Relaxed surfaces of NLi3 (P63/mmc)

Miller indices refer to the conventional cell with roughly a = 3.5 Å, c = 6.3 Å. A slab's termination, or an adsorbate's site, needn't be the most stable one. Unless it was free, the lattice is the bulk crystal's, which may come from another functional.

A (10-10) slab (48 Li and 16 N atoms), relaxed in r2SCAN:
64
Lattice="6.2678 0 0 0 7.0451 0 0 0 26.2625" pbc="T T F"
Li 1.515 3.519 6.999
Li 1.624 7.041 6.999
Li 5.856 1.49 7.936
Li 3.551 2.025 7.936
Li 3.551 5.013 7.936
Li 5.856 5.548 7.936
N 1.57 1.758 8.054
N 1.57 5.28 8.054
Li 0.272 3.519 8.876
Li 2.867 7.041 8.876
N 4.56 3.519 8.979
N 4.847 7.041 8.979
Li 2.48 3.519 9.129
Li 0.659 7.041 9.129
Li 4.704 1.758 9.968
Li 4.704 5.28 9.968
Li 1.57 1.758 10.076
Li 1.57 5.28 10.076
Li 3.636 3.519 11.036
Li 5.771 7.041 11.036
N 1.576 3.519 11.106
Li 5.814 3.519 11.085
N 1.563 7.041 11.106
Li 3.593 7.041 11.085
N 4.704 1.758 12.045
N 4.704 5.28 12.045
Li 0.483 1.736 12.085
Li 2.657 1.779 12.085
Li 0.483 5.302 12.085
Li 2.657 5.258 12.085
Li 1.565 3.519 13.132
Li 4.708 3.519 13.08
Li 1.574 7.041 13.132
Li 4.699 7.041 13.08
Li 5.791 1.736 14.127
Li 3.616 1.779 14.127
Li 3.616 5.258 14.127
Li 5.791 5.302 14.127
N 1.57 1.758 14.167
N 1.57 5.28 14.167
Li 0.46 3.519 15.128
N 4.697 3.519 15.106
Li 2.68 7.041 15.128
N 4.71 7.041 15.106
Li 2.637 3.519 15.177
Li 0.502 7.041 15.177
Li 4.704 1.758 16.136
Li 4.704 5.28 16.136
Li 1.57 1.758 16.244
Li 1.57 5.28 16.244
Li 3.793 3.519 17.083
Li 5.614 7.041 17.083
N 1.713 3.519 17.233
N 1.426 7.041 17.233
Li 6.001 3.519 17.336
Li 3.406 7.041 17.336
N 4.704 1.758 18.158
N 4.704 5.28 18.158
Li 0.417 1.49 18.276
Li 2.722 2.025 18.276
Li 2.722 5.013 18.276
Li 0.417 5.548 18.276
Li 4.758 3.519 19.213
Li 4.649 7.041 19.213

A (10-10) slab (24 Li and 8 N atoms), relaxed in r2SCAN:
32
Lattice="3.5226 0 0 0 6.2678 0 0 0 25.2456" pbc="T T F"
Li 0 3.272 6.102
Li 0 6.129 6.102
N 0 4.701 7.182
Li 1.761 4.701 7.737
Li 1.761 1.567 8.075
Li 0 3.56 8.836
Li 0 5.841 8.836
N 0 1.567 9.16
Li 1.761 0.447 10.061
Li 1.761 2.687 10.061
N 1.761 4.701 10.067
Li 0 4.701 10.96
Li 0 1.567 11.14
Li 1.761 3.619 12.099
Li 1.761 5.782 12.099
N 1.761 1.567 12.165
Li 0 0.485 13.147
Li 0 2.648 13.147
N 0 4.701 13.08
Li 1.761 4.701 14.106
Li 1.761 1.567 14.286
N 0 1.567 15.178
Li 0 3.581 15.185
Li 0 5.821 15.185
N 1.761 4.701 16.085
Li 1.761 0.426 16.41
Li 1.761 2.707 16.41
Li 0 4.701 17.171
Li 0 1.567 17.508
N 1.761 1.567 18.063
Li 1.761 0.138 19.144
Li 1.761 2.995 19.144

A (20-21) slab (42 Li and 14 N atoms), relaxed in r2SCAN:
56
Lattice="3.5226 0 0 1.7613 12.9014 0 0 0 25.1754" pbc="T T F"
Li 3.523 1.453 6.984
Li 3.523 11.858 7.514
Li 1.761 9.251 7.814
N 1.761 1.271 8.041
Li 1.761 3.214 8.348
Li 3.523 7.317 8.549
N 1.761 10.982 8.473
Li 3.523 0.013 8.648
Li 1.761 5.421 9.028
Li 3.523 2.11 9.216
Li 3.523 10.658 9.282
N 1.761 7.456 9.441
N 3.523 4.144 9.692
Li 1.761 0.773 9.991
Li 1.761 9.472 10.031
Li 3.523 5.993 10.414
Li 1.761 11.569 10.46
Li 3.523 8.257 10.612
Li 1.761 3.834 10.668
N 3.523 0.6 11.023
N 3.523 10.166 11.258
Li 3.523 2.522 11.432
Li 1.761 7.026 11.475
Li 3.523 12.176 11.734
Li 3.523 4.573 12.101
Li 1.761 9.964 12.222
Li 1.761 1.368 12.264
N 3.523 6.62 12.446
N 1.761 3.396 12.729
Li 3.523 8.648 12.911
Li 3.523 0.052 12.953
Li 1.761 5.443 13.074
Li 3.523 10.742 13.441
Li 3.523 2.99 13.701
Li 1.761 7.494 13.743
N 3.523 12.751 13.917
N 1.761 9.416 14.152
Li 3.523 6.182 14.508
Li 1.761 1.759 14.563
Li 1.761 11.348 14.715
Li 1.761 4.023 14.761
Li 3.523 0.544 15.144
Li 3.523 9.243 15.185
N 1.761 5.872 15.484
N 3.523 2.56 15.734
Li 3.523 12.26 15.894
Li 1.761 7.906 15.959
Li 3.523 4.595 16.147
Li 1.761 10.003 16.527
Li 1.761 2.699 16.627
N 1.761 11.935 16.703
Li 3.523 6.802 16.827
N 3.523 8.745 17.134
Li 3.523 0.765 17.362
Li 3.523 11.059 17.662
Li 1.761 8.563 18.192

A (10-11) slab (24 Li and 8 N atoms), relaxed in r2SCAN:
32
Lattice="3.5226 0 0 1.7613 6.9707 0 0 0 24.5414" pbc="T T F"
Li 3.523 1.613 7.259
Li 1.761 4.125 7.325
Li 3.523 6.642 7.383
N 3.523 3.279 8.144
N 1.761 6.714 8.32
Li 1.761 2.774 8.919
Li 3.523 5.057 8.852
Li 3.523 1.472 9.424
Li 1.761 0.162 9.65
Li 1.761 5.719 10.188
Li 3.523 3.409 10.26
N 1.761 1.941 10.743
N 3.523 5.265 11.07
Li 1.761 3.858 11.565
Li 3.523 1.538 11.662
Li 1.761 0.128 11.952
Li 1.761 5.803 12.59
Li 3.523 4.393 12.879
Li 1.761 2.073 12.976
N 3.523 0.666 13.471
N 1.761 3.99 13.798
Li 3.523 2.522 14.282
Li 1.761 0.212 14.354
Li 1.761 5.769 14.891
Li 3.523 4.459 15.117
Li 1.761 3.157 15.623
Li 3.523 0.874 15.689
N 3.523 6.188 16.221
N 3.523 2.652 16.398
Li 1.761 1.806 17.216
Li 1.761 6.259 17.158
Li 3.523 4.318 17.283

A (0001) slab (12 Li and 4 N atoms), relaxed in r2SCAN:
16
Lattice="3.5226 0 0 -1.7613 3.0506 0 0 0 25.6271" pbc="T T F"
Li 1.761 1.017 7.046
Li 0 0 8.088
N 0 2.034 8.115
Li 1.761 1.017 9.199
Li 0 2.034 10.164
Li 0 0 11.244
N 1.761 1.017 11.248
Li 0 2.034 12.33
Li 1.761 1.017 13.298
Li 0 0 14.383
N 0 2.034 14.379
Li 1.761 1.017 15.463
Li 0 2.034 16.428
Li 0 0 17.539
N 1.761 1.017 17.512
Li 0 2.034 18.581
